Relaxed structures: Fm-3m Li2S(110) on Ibam SiSe2(010)

3 cells of Li2S(110) on 2 of SiSe2(010), with [001] along [001]; the film is strained by +3.4% and +0.1% in the plane and −0.7% along its normal. The learned potential PET-MAD placed the film on the substrate, for up to three pairs of terminations. DFT then relaxed up to 6 Å on each side of the interface, with the rest of the substrate held and the rest of the film rigid, and the same atoms of each slab alone.

The interface (54 Li, 27 S, 32 Se and 16 Si atoms), relaxed in r2SCAN+rVV10:
129
Lattice="5.8508 0 0 0 12.0155 0 0 0 50.4" pbc="T T F"
Se 2.925 1.771 7.419
Se 5.848 4.267 7.429
Se 2.925 7.778 7.419
Se 5.848 10.275 7.429
Si 1.46 3.014 8.646
Si 4.387 3.014 8.649
Si 1.46 9.021 8.646
Si 4.387 9.022 8.649
Se 0 1.739 9.849
Se 0 7.747 9.849
Se 2.922 4.278 9.858
Se 2.922 10.286 9.858
Se 2.925 1.283 12.312
Se 0 4.725 12.312
Se 2.925 7.29 12.312
Se 0 10.733 12.312
Si 1.463 0 13.509
Si 4.388 0 13.509
Si 1.463 6.008 13.509
Si 4.388 6.008 13.509
Se 0 1.283 14.705
Se 2.925 4.725 14.705
Se 0 7.29 14.705
Se 2.925 10.733 14.705
Se 2.925 1.721 17.133
Se 0 4.287 17.133
Se 2.925 7.729 17.133
Se 0 10.294 17.133
Si 1.463 3.004 18.329
Si 4.388 3.004 18.329
Si 1.463 9.012 18.329
Si 4.388 9.012 18.329
Se 0 1.721 19.526
Se 2.925 4.287 19.526
Se 0 7.729 19.526
Se 2.925 10.294 19.526
Se 3.121 7.203 21.903
Se 0.266 4.657 21.952
Se 4.987 11.319 22.077
Si 4.614 5.948 23.089
Si 1.696 5.954 23.188
Se 2.022 1.467 23.325
Si 3.471 11.764 23.715
Si 0.605 11.75 23.759
Se 2.052 10.019 23.978
Se 3.203 4.784 24.443
Se 0.177 7.159 24.412
Se 4.941 0.038 25.481
Li 3.119 6.013 27.223
Li 0.483 6.07 27.221
Li 3.19 10.055 27.234
S 1.862 0.052 27.284
Li 0.469 2.026 27.274
Li 3.122 2.067 27.288
S 1.738 4.022 27.288
S 1.87 8.053 27.268
Li 0.536 10.054 27.274
S 4.731 2.041 29.146
S 4.733 6.044 29.114
S 4.771 10.052 29.135
Li 0.373 0.042 29.203
Li 3.303 0.034 29.206
Li 0.321 4.048 29.198
Li 3.243 4.052 29.188
Li 0.385 8.04 29.176
Li 3.3 8.046 29.18
S 1.824 0.038 31.192
Li 0.359 2.045 31.171
Li 3.272 2.046 31.172
S 1.812 4.047 31.193
Li 0.358 6.05 31.163
Li 3.276 6.049 31.163
S 1.824 8.048 31.188
Li 0.369 10.046 31.168
Li 3.286 10.046 31.166
Li 0.357 0.039 33.166
Li 3.283 0.039 33.166
S 4.745 2.042 33.166
Li 0.357 4.045 33.166
Li 3.283 4.045 33.166
S 4.745 6.047 33.166
Li 0.357 8.05 33.166
Li 3.283 8.05 33.166
S 4.745 10.052 33.166
S 1.82 0.039 35.153
Li 0.357 2.042 35.153
Li 3.283 2.042 35.153
S 1.82 4.045 35.153
Li 0.357 6.047 35.153
Li 3.283 6.047 35.153
S 1.82 8.05 35.153
Li 0.357 10.052 35.153
Li 3.283 10.052 35.153
Li 0.357 0.039 37.14
Li 3.283 0.039 37.14
S 4.745 2.042 37.14
Li 0.357 4.045 37.14
Li 3.283 4.045 37.14
S 4.745 6.047 37.14
Li 0.357 8.05 37.14
Li 3.283 8.05 37.14
S 4.745 10.052 37.14
S 1.819 0.04 39.095
Li 0.361 2.041 39.117
Li 3.277 2.042 39.118
S 1.819 4.045 39.095
Li 0.361 6.047 39.117
Li 3.277 6.047 39.118
S 1.819 8.05 39.095
Li 0.361 10.052 39.117
Li 3.277 10.053 39.118
Li 0.364 0.038 41.087
Li 3.26 0.038 41.091
S 4.742 2.042 41.145
Li 0.364 4.044 41.087
Li 3.26 4.043 41.091
S 4.742 6.047 41.145
Li 0.364 8.049 41.087
Li 3.26 8.049 41.091
S 4.742 10.052 41.145
S 1.814 0.038 43.03
Li 0.524 2.043 42.979
Li 3.105 2.042 42.98
S 1.814 4.043 43.03
Li 0.524 6.048 42.979
Li 3.105 6.047 42.98
S 1.814 8.048 43.03
Li 0.524 10.053 42.979
Li 3.105 10.052 42.98

The strained slab of Fm-3m Li2S(110) alone (54 Li and 27 S atoms), relaxed in r2SCAN+rVV10:
81
Lattice="5.8508 0 0 0 12.0155 0 0 0 28.8" pbc="T T F"
S 1.817 0.042 6.525
S 1.819 4.049 6.524
S 1.818 8.054 6.524
Li 0.526 2.048 6.576
Li 3.109 2.046 6.576
Li 0.527 6.052 6.576
Li 3.11 6.051 6.576
Li 0.527 10.058 6.58
Li 3.111 10.057 6.569
S 4.746 2.046 8.408
S 4.746 6.051 8.409
S 4.745 10.056 8.407
Li 0.364 0.044 8.465
Li 3.271 0.041 8.461
Li 0.366 4.049 8.466
Li 3.271 4.046 8.461
Li 0.364 8.053 8.465
Li 3.271 8.054 8.461
Li 0.361 2.045 10.435
Li 3.279 2.044 10.435
Li 0.361 6.051 10.434
Li 3.277 6.05 10.436
Li 0.361 10.055 10.435
Li 3.277 10.055 10.438
S 1.821 0.043 10.457
S 1.821 4.048 10.457
S 1.821 8.053 10.457
Li 0.359 0.043 12.412
Li 3.284 0.043 12.412
S 4.747 2.045 12.412
Li 0.359 4.048 12.412
Li 3.284 4.048 12.412
S 4.747 6.05 12.412
Li 0.359 8.053 12.412
Li 3.284 8.053 12.412
S 4.747 10.056 12.412
S 1.822 0.043 14.399
Li 0.359 2.045 14.399
Li 3.284 2.045 14.399
S 1.822 4.048 14.399
Li 0.359 6.05 14.399
Li 3.284 6.05 14.399
S 1.822 8.053 14.399
Li 0.359 10.056 14.399
Li 3.284 10.056 14.399
Li 0.359 0.043 16.386
Li 3.284 0.043 16.386
S 4.747 2.045 16.386
Li 0.359 4.048 16.386
Li 3.284 4.048 16.386
S 4.747 6.05 16.386
Li 0.359 8.053 16.386
Li 3.284 8.053 16.386
S 4.747 10.056 16.386
S 1.821 0.043 18.341
S 1.821 4.048 18.341
S 1.821 8.053 18.341
Li 0.363 2.045 18.363
Li 3.279 2.046 18.363
Li 0.363 6.05 18.363
Li 3.279 6.051 18.363
Li 0.363 10.055 18.363
Li 3.279 10.056 18.363
Li 0.365 0.042 20.332
Li 3.262 0.042 20.336
Li 0.365 4.047 20.332
Li 3.262 4.047 20.336
Li 0.365 8.052 20.332
Li 3.262 8.052 20.336
S 4.744 2.045 20.391
S 4.744 6.05 20.391
S 4.744 10.055 20.391
Li 0.526 2.046 22.225
Li 3.107 2.045 22.225
Li 3.107 6.05 22.225
Li 0.526 6.051 22.225
Li 0.526 10.057 22.225
Li 3.107 10.055 22.225
S 1.816 0.041 22.276
S 1.816 4.046 22.276
S 1.816 8.052 22.276
